Relaxed surfaces of WRh2O6 (P-31m)

Miller indices refer to the conventional cell with roughly a = 5.0 Å, c = 4.3 Å. A slab's termination, or an adsorbate's site, needn't be the most stable one. Unless it was free, the lattice is the bulk crystal's, which may come from another functional.

A (10-11) slab (24 O, 8 Rh and 4 W atoms), relaxed in PBEsol:
36
Lattice="5.0241 0 0 2.512 6.073 0 0 0 26.4377" pbc="T T F"
O 6.614 5.541 7.42
O 3.504 2.11 7.876
Rh 2.594 0.354 8.052
O 4.259 4.593 8.263
O 0.86 1.236 8.697
W 4.879 2.84 8.787
Rh 2.519 5.392 9.055
O 1.614 3.653 9.357
O 3.356 0.065 9.964
O 4.158 2.612 10.446
O 3.435 5.159 10.908
Rh 2.472 3.404 11.188
O 1.673 1.589 11.453
W 5.01 5.907 11.665
O 5.836 4.157 11.941
Rh 5.015 2.359 12.247
O 4.152 0.567 12.447
O 3.3 3.084 12.996
O 4.236 5.622 13.442
O 0.872 2.066 13.991
Rh 5.034 0.274 14.191
O 6.724 4.549 14.497
W 2.527 2.799 14.773
O 3.351 1.043 14.985
Rh 5.064 5.302 15.249
O 4.101 3.547 15.53
O 0.867 0.021 15.992
O 1.668 2.567 16.474
O 5.922 5.052 17.081
Rh 5.017 3.313 17.383
O 4.164 1.396 17.741
W 2.657 5.866 17.651
O 3.277 4.112 18.175
Rh 2.43 2.279 18.386
O 1.52 0.523 18.562
O 5.947 3.165 19.017

A (10-11) slab (24 O, 8 Rh and 4 W atoms), relaxed in PBEsol:
36
Lattice="5.0241 0 0 2.512 6.073 0 0 0 27.3255" pbc="T T F"
O 5.64 5.935 7.221
O 3.435 4.732 8.361
Rh 2.522 3.089 8.727
O 1.51 1.362 8.784
W 4.952 5.678 8.763
O 5.688 3.814 9.041
Rh 4.821 2.101 9.53
O 4.04 0.29 9.762
O 3.3 2.859 10.417
O 4.127 5.436 10.878
Rh 4.985 0.165 11.533
O 0.947 1.904 11.533
O 6.685 4.455 11.836
W 2.45 2.693 12.217
O 3.312 0.963 12.358
Rh 4.996 5.234 12.6
O 4.103 3.462 12.913
O 3.301 5.998 13.335
O 1.723 2.546 13.99
O 5.945 5.083 14.412
Rh 5.052 3.31 14.725
O 4.224 1.508 14.968
W 2.574 5.851 15.109
O 3.363 4.09 15.49
O 1.565 0.568 15.793
Rh 2.551 2.307 15.793
O 5.921 3.108 16.447
O 6.749 5.685 16.908
O 3.496 2.181 17.564
Rh 2.715 0.37 17.796
O 4.36 4.731 18.284
O 1.002 1.109 18.541
W 5.096 2.866 18.563
Rh 2.502 5.456 18.598
O 1.589 3.812 18.964
O 4.408 2.609 20.104

A (11-22) slab (42 O, 14 Rh and 7 W atoms), relaxed in PBEsol with the first 24 atoms held:
63
Lattice="6.572 0 0 0 8.7019 0 0 0 26.0759" pbc="T T F"
Rh 4.097 2.901 10.899
W 0.811 4.351 10.899
Rh 4.097 5.801 10.899
O 5.457 4.351 11.149
O 5.41 1.415 11.188
O 5.41 7.287 11.188
O 0.864 2.936 12.228
O 0.864 5.766 12.228
O 0.817 0 12.268
W 5.463 0 12.518
Rh 2.177 1.45 12.518
Rh 2.177 7.252 12.518
O 3.536 0 12.768
O 3.489 2.936 12.808
O 3.489 5.766 12.808
O 5.515 1.415 13.848
O 5.515 7.287 13.848
O 5.468 4.351 13.887
Rh 0.256 2.901 14.137
W 3.542 4.351 14.137
Rh 0.256 5.801 14.137
O 1.569 1.415 14.427
O 1.616 4.351 14.387
O 1.569 7.287 14.427
O 0.15 4.554 6.742
O 3.575 3.897 6.775
Rh 1.518 3.104 7.25
O 6.289 2.312 7.421
W 5.088 4.024 7.687
Rh 1.283 5.885 7.676
O 2.444 1.477 7.949
O 2.425 7.353 8.001
O 4.825 5.536 8.725
O 4.665 8.678 8.886
O 4.608 2.833 9.023
W 2.731 0.107 9.105
Rh 6.017 1.486 9.248
Rh 6.053 7.149 9.249
O 0.73 8.688 9.418
O 0.772 5.752 9.519
O 0.624 2.986 9.681
O 2.762 1.406 10.608
O 2.746 4.357 10.602
O 2.775 7.285 10.61
O 3.615 5.762 15.449
O 3.613 2.964 15.487
O 3.576 8.697 15.492
Rh 4.895 1.43 15.791
Rh 4.938 7.241 15.797
W 1.63 0.026 15.92
O 6.251 0 16.113
O 6.28 2.819 16.078
O 6.239 5.796 16.104
O 1.829 1.424 17.06
O 1.82 7.352 17.077
O 1.606 4.466 17.179
W 6.338 4.192 17.306
Rh 3.062 5.857 17.349
Rh 3.055 2.942 17.397
O 4.392 1.665 17.591
O 4.422 7.098 17.596
O 4.375 4.444 17.703
O 6.414 3.553 18.899

A (10-12) slab (36 O, 12 Rh and 6 W atoms), relaxed in PBEsol:
54
Lattice="5.0241 0 0 0 9.6785 0 0 0 26.1833" pbc="T T F"
O 2.051 0.666 7.254
O 2.593 4.553 7.362
Rh 2.292 2.412 7.675
O 4.091 8.602 7.963
O 1.714 7.376 8.266
W 2.6 5.814 8.601
O 0.72 2.756 8.719
Rh 2.542 9.333 8.78
O 4.342 6.111 9.111
O 3.426 1.416 9.181
Rh 0.025 8.03 9.489
O 0.779 0.175 9.735
O 1.726 4.953 9.921
W 5.008 1.877 10.162
O 3.327 8.328 10.464
O 4.133 3.632 10.566
Rh 0.014 5.39 10.927
O 0.943 7.159 11.137
O 1.594 2.299 11.219
Rh 2.485 4.063 11.596
O 4.17 1.039 11.79
O 3.346 5.861 11.81
W 2.534 7.645 12.077
O 1.713 9.346 12.409
O 0.771 4.523 12.538
Rh 2.501 1.462 12.799
O 4.181 8.099 13.026
O 3.355 3.232 13.157
Rh 0.011 0.19 13.384
O 1.742 6.807 13.646
O 0.799 1.985 13.774
W 5.002 3.685 14.106
O 3.366 0.613 14.393
O 4.19 5.469 14.373
Rh 0.027 7.268 14.588
O 1.569 4.171 15.046
O 0.918 9.031 14.964
Rh 2.498 5.941 15.256
O 3.403 7.699 15.617
O 4.209 3.002 15.72
W 2.528 9.453 16.022
O 0.786 6.378 16.263
O 1.733 1.477 16.448
Rh 2.487 3.301 16.694
O 4.11 0.236 17.002
O 3.194 5.219 17.072
Rh 4.994 1.997 17.403
O 1.792 8.575 17.464
W 4.936 5.516 17.582
O 0.798 3.954 17.918
O 3.445 2.728 18.22
Rh 0.22 8.918 18.509
O 4.943 6.777 18.822
O 0.461 0.986 18.929

A (2-1-12) slab (42 O, 14 Rh and 7 W atoms), relaxed in PBEsol:
63
Lattice="6.572 0 0 0 8.7019 0 0 0 27.2217" pbc="T T F"
O 5.788 0 7.42
O 1.423 1.334 8.386
O 1.423 7.368 8.386
Rh 5.989 1.398 8.606
Rh 5.989 7.304 8.606
W 2.544 0 8.883
O 3.992 1.404 8.871
O 3.992 7.298 8.871
O 3.799 4.351 9.036
O 6.097 3.004 9.894
O 6.097 5.698 9.894
O 6.019 0 10.206
Rh 4.022 2.922 10.247
Rh 4.022 5.78 10.247
W 0.683 4.351 10.513
O 2.06 2.987 10.567
O 2.06 5.715 10.567
O 2.09 0 10.662
O 4.168 1.401 11.666
O 4.069 4.351 11.732
O 4.168 7.301 11.666
W 5.42 0 11.957
Rh 2.176 1.479 11.984
Rh 2.176 7.223 11.984
O 0.155 4.351 12.246
O 0.203 1.445 12.257
O 0.203 7.257 12.257
O 2.204 0 13.335
O 2.239 2.939 13.328
O 2.239 5.763 13.328
Rh 0.256 2.862 13.611
W 3.542 4.351 13.611
Rh 0.256 5.84 13.611
O 4.88 0 13.887
O 4.846 2.939 13.894
O 4.846 5.763 13.894
O 0.31 1.445 14.964
O 0.358 4.351 14.975
O 0.31 7.257 14.964
Rh 4.908 1.479 15.238
Rh 4.908 7.223 15.238
W 1.664 0 15.265
O 3.016 4.351 15.49
O 2.917 1.401 15.556
O 2.917 7.301 15.556
O 4.995 0 16.559
O 5.024 2.987 16.655
W 6.402 4.351 16.709
O 5.024 5.715 16.655
O 1.066 0 17.016
Rh 3.062 2.922 16.975
Rh 3.062 5.78 16.975
O 0.987 3.004 17.328
O 0.987 5.698 17.328
O 3.285 4.351 18.185
W 4.541 0 18.339
O 3.092 1.404 18.351
O 3.092 7.298 18.351
Rh 1.095 1.398 18.616
Rh 1.095 7.304 18.616
O 5.662 1.334 18.836
O 5.662 7.368 18.836
O 1.296 0 19.802

A (0001) slab (72 O, 24 Rh and 12 W atoms), relaxed in PBEsol with the first 52 atoms held:
108
Lattice="10.0481 0 0 -5.0241 8.7019 0 0 0 28.5007" pbc="T T F"
O 3.39 0 11.607
O 8.414 0 11.607
O 0.817 1.415 11.607
O 5.841 1.415 11.607
O -1.695 2.936 11.607
O 3.329 2.936 11.607
O 0.878 4.351 11.607
O 5.902 4.351 11.607
O -1.695 5.766 11.607
O 3.329 5.766 11.607
O -4.207 7.287 11.607
O 0.817 7.287 11.607
W 0 0 12.657
W 5.024 0 12.657
W -2.512 4.351 12.657
W 2.512 4.351 12.657
O 1.634 0 13.708
O 6.658 0 13.708
O -0.817 1.415 13.708
O 4.207 1.415 13.708
O 1.695 2.936 13.708
O 6.719 2.936 13.708
O -0.878 4.351 13.708
O 4.146 4.351 13.708
O -3.329 5.766 13.708
O 1.695 5.766 13.708
O -0.817 7.287 13.708
O 4.207 7.287 13.708
Rh 2.512 1.45 14.776
Rh 7.536 1.45 14.776
Rh 0 2.901 14.776
Rh 5.024 2.901 14.776
Rh 0 5.801 14.776
Rh 5.024 5.801 14.776
Rh -2.512 7.252 14.776
Rh 2.512 7.252 14.776
O 3.39 0 15.843
O 8.414 0 15.843
O 0.817 1.415 15.843
O 5.841 1.415 15.843
O -1.695 2.936 15.843
O 3.329 2.936 15.843
O 0.878 4.351 15.843
O 5.902 4.351 15.843
O -1.695 5.766 15.843
O 3.329 5.766 15.843
O -4.207 7.287 15.843
O 0.817 7.287 15.843
W 0 0 16.894
W 5.024 0 16.894
W -2.512 4.351 16.894
W 2.512 4.351 16.894
O 5.2 0.305 7.072
O 2.159 4.351 7.072
O -4.848 8.396 7.072
W 5.226 0.35 8.765
W 2.107 4.351 8.765
W -4.822 8.352 8.765
O 6.353 2.301 9.218
O -0.145 4.351 9.218
O -3.696 6.401 9.218
O 1.953 0.04 9.319
O 4.013 1.671 9.319
O 1.57 2.64 9.319
O 1.57 6.062 9.32
O 4.013 7.03 9.32
O 1.953 8.662 9.32
O -0.687 1.19 9.359
O 3.886 4.351 9.359
O -0.687 7.512 9.359
Rh 7.564 1.427 10.517
Rh 0.006 2.865 10.517
Rh 4.99 2.913 10.517
Rh 0.006 5.837 10.517
Rh 4.99 5.789 10.517
Rh -2.484 7.275 10.517
Rh 2.512 1.45 10.599
Rh 2.512 7.252 10.599
O 1.582 0.008 17.98
O 6.6 0.016 17.974
O 4.226 1.366 17.98
O 1.728 2.977 17.98
O 1.71 5.708 17.974
O 4.25 7.329 17.974
O -0.675 1.331 18.122
O 4.002 4.27 18.122
O -0.815 7.452 18.122
O 6.968 3.06 18.218
O -1.11 4.505 18.218
O 6.702 5.488 18.218
Rh 2.512 1.45 18.924
Rh 7.557 1.344 19.187
Rh 4.803 2.732 19.167
Rh 0.257 2.793 19.167
Rh 4.922 5.836 19.187
Rh 0.082 5.872 19.187
Rh 2.512 7.252 19.193
Rh -2.547 7.528 19.167
W -2.512 4.351 19.802
O 5.948 1.676 20.143
O 0.598 4.314 20.143
O -4.035 7.063 20.143
O 3.388 5.962 20.208
O 0.957 7.137 20.208
O 3.19 8.655 20.208
O -1.59 2.849 20.32
O 5.775 4.303 20.32
O -1.673 5.9 20.32
